Relaxed point defects in BaGdPt2 (Pmn21)

Each is one defect in a periodic cell, named by the atoms that it adds and removes. Nearby atoms may have rearranged, and its site needn't be the most stable one. Unless it was free, the lattice is the bulk crystal's, which may come from another functional.

One interstitial H atom (Ba4Gd4HPt8, net moment 29.1 μB), relaxed in r2SCAN with the lattice free:
17
Lattice="9.0717 0.0011 0.0162 13.597 -0.0072 -5.8496 -4.5351 7.9032 0.0037" pbc="T T T"
Pt 11.312 1.975 -4.967
Pt 15.871 2.006 -4.961
Ba 13.618 7.306 -5.037
Ba 9.081 7.335 -4.931
Pt 6.747 5.234 -3.774
Pt 11.328 5.248 -3.848
Gd 9.068 3.43 -3.731
Gd 13.576 3.414 -3.742
Ba 6.768 0.619 -2.109
Ba 11.306 0.553 -2.069
Pt 4.629 5.902 -2.107
Pt 9.085 5.858 -2.024
H 3.389 6.43 -1.129
Pt 4.523 2.611 -0.884
Pt 9.059 2.601 -0.867
Gd 2.262 4.428 -0.803
Gd 6.819 4.431 -0.809
